Relaxed structures: Cmc21 SrBi2Ta2O9(100) on Fd-3m Si(110)

2 cells of SrBi2Ta2O9(100) on 3 of Si(110), with [010] along [001]; the film is strained by +4.4% and −1.8% in the plane and +0.0% along its normal. The learned potential PET-MAD placed the film on the substrate, for up to three pairs of terminations. DFT then relaxed up to 6 Å on each side of the interface, with the rest of the substrate held and the rest of the film rigid, and the same atoms of each slab alone.

The interface (16 Bi, 6 H, 72 O, 72 Si, 8 Sr and 16 Ta atoms), relaxed in r2SCAN+rVV10:
190
Lattice="0 5.431 0 -11.5209 0 0 0 0 64" pbc="T T F"
H -11.513 2.223 7.729
H -7.673 2.223 7.729
H -3.832 2.223 7.729
H -9.589 4.58 7.729
H -5.749 4.58 7.729
H -1.909 4.58 7.729
Si -9.593 0.02 8.945
Si -5.753 0.02 8.945
Si -1.913 0.02 8.945
Si -11.513 1.355 8.946
Si -7.672 1.355 8.946
Si -3.832 1.355 8.946
Si -11.515 2.723 10.845
Si -7.675 2.723 10.845
Si -3.834 2.723 10.845
Si -9.594 4.077 10.844
Si -5.754 4.077 10.844
Si -1.914 4.077 10.844
Si -9.599 0.004 12.759
Si -5.758 0.004 12.759
Si -1.918 0.004 12.759
Si -11.517 1.359 12.758
Si -7.677 1.359 12.758
Si -3.836 1.359 12.758
Si -7.681 2.716 14.673
Si -3.84 2.716 14.673
Si 0 2.716 14.673
Si -9.601 4.073 14.673
Si -5.76 4.073 14.673
Si -1.92 4.073 14.673
Si -9.601 0 16.593
Si -5.76 0 16.593
Si -1.92 0 16.593
Si -7.681 1.358 16.593
Si -3.84 1.358 16.593
Si 0 1.358 16.593
Si -7.681 2.716 18.513
Si -3.84 2.716 18.513
Si 0 2.716 18.513
Si -9.601 4.073 18.513
Si -5.76 4.073 18.513
Si -1.92 4.073 18.513
Si -9.601 0 20.433
Si -5.76 0 20.433
Si -1.92 0 20.433
Si -7.681 1.358 20.433
Si -3.84 1.358 20.433
Si 0 1.358 20.433
Si -7.681 2.716 22.353
Si -3.84 2.716 22.353
Si 0 2.716 22.353
Si -9.601 4.073 22.353
Si -5.76 4.073 22.353
Si -1.92 4.073 22.353
Si -9.601 0 24.273
Si -5.76 0 24.273
Si -1.92 0 24.273
Si -7.681 1.358 24.273
Si -3.84 1.358 24.273
Si 0 1.358 24.273
Si -7.694 2.704 26.228
Si -3.829 2.73 26.173
Si 0.001 2.719 26.192
Si -5.774 4.047 26.171
Si -9.605 4.092 26.228
Si -1.906 4.073 26.176
Si -3.829 1.311 28.032
Si -0.024 1.417 28.146
Si -5.742 5.419 28.062
Si -1.908 5.399 28.106
Si -9.623 0.044 28.159
Si -7.661 1.337 28.163
Si -5.741 4.03 29.932
Si -3.915 2.542 29.999
Si -2.092 4.006 30.018
Si -7.648 2.704 30.081
Si -11.513 2.789 30.106
Si -9.505 4.13 30.08
O -2.439 5.019 31.303
O -11.372 1.745 31.388
O -5.724 4.963 31.36
O -9.272 4.919 31.534
Bi -4.014 0.754 32.172
Bi -0.209 5.016 32.569
Bi -9.554 1.549 32.77
Bi -7.138 3.795 32.842
O -7.608 0.346 33.819
O -1.824 0.415 33.833
O -5.144 3.43 33.817
O -10.713 3.431 33.855
Ta -7.647 0.588 35.727
Ta -1.916 0.611 35.693
O -9.228 1.871 35.676
O -3.476 1.876 35.704
Ta -10.578 3.311 35.733
Ta -4.793 3.299 35.664
O -6.363 1.999 35.828
O -0.585 1.989 35.848
O -9.124 4.6 36.04
O -3.38 4.606 35.988
O -0.485 4.703 36.046
O -6.255 4.697 36.06
Sr -10.482 0.566 37.773
Sr -4.722 0.566 37.773
O -7.794 0.782 37.773
O -2.034 0.782 37.773
O -10.678 3.098 37.773
O -4.917 3.098 37.773
Sr -7.602 3.312 37.774
Sr -1.842 3.312 37.774
O -9.119 4.579 39.493
O -3.359 4.579 39.493
O -6.239 4.731 39.494
O -0.478 4.731 39.494
O -9.282 1.832 39.839
O -3.521 1.832 39.839
O -6.4 2.045 39.845
O -0.639 2.045 39.845
Ta -7.656 0.582 39.853
Ta -1.895 0.582 39.853
Ta -10.535 3.298 39.854
Ta -4.775 3.298 39.854
O -7.814 0.276 41.701
O -2.054 0.276 41.701
O -10.685 3.603 41.702
O -4.924 3.603 41.702
Bi -10.028 0.429 42.715
Bi -4.268 0.429 42.715
Bi -7.153 3.445 42.718
Bi -1.392 3.445 42.718
O -8.853 1.855 43.947
O -3.092 1.855 43.947
O -5.975 2.027 43.95
O -0.214 2.027 43.95
O -8.854 4.569 43.978
O -3.094 4.569 43.978
O -5.976 4.742 43.974
O -0.216 4.742 43.974
Bi -7.149 0.731 45.209
Bi -1.388 0.731 45.209
Bi -10.03 3.146 45.209
Bi -4.27 3.146 45.209
O -10.685 0.888 46.225
O -4.925 0.888 46.225
O -7.81 2.991 46.225
O -2.049 2.991 46.225
Ta -10.534 0.58 48.073
Ta -4.774 0.58 48.073
Ta -7.654 3.296 48.074
Ta -1.894 3.296 48.074
O -9.284 4.545 48.084
O -3.523 4.545 48.084
O -6.4 4.762 48.083
O -0.64 4.762 48.083
O -9.116 1.86 48.431
O -3.356 1.86 48.431
O -6.237 2.016 48.429
O -0.477 2.016 48.429
O -10.678 0.382 50.151
O -4.917 0.382 50.151
Sr -7.602 0.596 50.153
Sr -1.842 0.596 50.153
Sr -10.482 3.281 50.152
Sr -4.722 3.281 50.152
O -7.794 3.498 50.151
O -2.034 3.498 50.151
O -9.129 1.873 51.783
O -3.368 1.873 51.783
O -6.248 2.004 51.785
O -0.488 2.004 51.785
Ta -10.549 0.6 52.212
Ta -4.789 0.6 52.212
Ta -7.669 3.279 52.211
Ta -1.909 3.279 52.211
O -9.254 4.578 52.257
O -3.494 4.578 52.257
O -6.374 4.731 52.263
O -0.613 4.731 52.263
O -10.623 1.14 54.017
O -4.862 1.14 54.017
O -7.75 2.737 54.016
O -1.989 2.737 54.016
Bi -7.38 1.042 55.32
Bi -1.619 1.042 55.32
Bi -10.259 2.848 55.305
Bi -4.499 2.848 55.305
O -9.02 1.653 56.402
O -3.26 1.653 56.402
O -6.136 2.246 56.399
O -0.376 2.246 56.399

The strained slab of Cmc21 SrBi2Ta2O9(100) alone (16 Bi, 72 O, 8 Sr and 16 Ta atoms), relaxed in r2SCAN+rVV10:
112
Lattice="0 5.431 0 -11.5209 0 0 0 0 38.4" pbc="T T F"
O -8.737 4.668 6.764
O -2.976 4.67 6.763
O -5.856 5.224 6.768
O -0.095 5.226 6.768
Bi -7.109 4.032 7.841
Bi -1.347 4.034 7.84
Bi -9.987 0.416 7.856
Bi -4.228 0.414 7.856
O -7.459 0.296 9.153
O -1.699 0.296 9.153
O -10.337 4.138 9.152
O -4.575 4.137 9.152
O -8.957 2.137 10.905
O -3.196 2.137 10.906
O -6.076 2.294 10.904
O -0.316 2.294 10.904
Ta -7.377 0.841 10.957
Ta -1.617 0.841 10.957
Ta -10.258 3.592 10.956
Ta -4.497 3.592 10.956
O -8.829 4.863 11.383
O -3.069 4.863 11.383
O -5.949 4.999 11.381
O -0.189 4.999 11.382
Sr -10.187 0.842 13.015
Sr -4.427 0.842 13.015
O -7.499 1.059 13.015
O -1.739 1.059 13.015
O -10.383 3.374 13.015
O -4.622 3.374 13.015
Sr -7.307 3.588 13.016
Sr -1.547 3.588 13.016
O -8.824 4.855 14.735
O -3.064 4.855 14.735
O -5.944 5.008 14.736
O -0.183 5.008 14.736
Ta -7.361 0.858 15.095
Ta -1.6 0.858 15.095
O -8.987 2.109 15.081
O -3.226 2.109 15.081
O -6.105 2.322 15.087
O -0.344 2.322 15.087
Ta -10.24 3.575 15.096
Ta -4.48 3.575 15.096
O -7.519 0.553 16.943
O -1.759 0.553 16.943
O -10.39 3.879 16.944
O -4.629 3.879 16.944
Bi -9.733 0.706 17.957
Bi -3.973 0.706 17.957
Bi -6.858 3.721 17.96
Bi -1.097 3.721 17.96
O -8.558 2.131 19.189
O -2.797 2.131 19.189
O -11.44 2.304 19.193
O -5.68 2.304 19.193
O -8.559 4.846 19.22
O -2.799 4.846 19.22
O -11.441 5.019 19.216
O -5.681 5.019 19.216
Bi -6.854 1.008 20.451
Bi -1.093 1.008 20.451
Bi -9.735 3.422 20.451
Bi -3.975 3.422 20.451
O -10.39 1.164 21.467
O -4.63 1.164 21.467
O -7.515 3.268 21.467
O -1.754 3.268 21.467
Ta -10.239 0.857 23.315
Ta -4.479 0.857 23.315
Ta -7.359 3.572 23.316
Ta -1.599 3.572 23.316
O -8.989 4.821 23.326
O -3.228 4.821 23.326
O -6.105 5.038 23.325
O -0.345 5.038 23.325
O -8.821 2.137 23.673
O -3.061 2.137 23.673
O -5.942 2.293 23.671
O -0.182 2.293 23.671
O -10.383 0.659 25.393
O -4.622 0.659 25.393
Sr -7.307 0.873 25.395
Sr -1.547 0.873 25.395
Sr -10.187 3.558 25.394
Sr -4.427 3.558 25.394
O -7.499 3.774 25.393
O -1.739 3.774 25.393
O -8.834 2.149 27.025
O -3.073 2.149 27.025
O -5.953 2.281 27.027
O -0.193 2.281 27.027
Ta -10.254 0.877 27.454
Ta -4.494 0.877 27.454
Ta -7.374 3.556 27.453
Ta -1.614 3.556 27.453
O -8.959 4.854 27.499
O -3.199 4.854 27.499
O -6.079 5.007 27.505
O -0.318 5.007 27.505
O -10.328 1.417 29.259
O -4.567 1.417 29.259
O -7.455 3.014 29.258
O -1.694 3.014 29.258
Bi -9.964 3.125 30.547
Bi -4.204 3.125 30.547
Bi -7.085 1.318 30.562
Bi -1.324 1.318 30.562
O -8.725 1.93 31.644
O -2.965 1.93 31.644
O -5.842 2.523 31.641
O -0.081 2.523 31.641
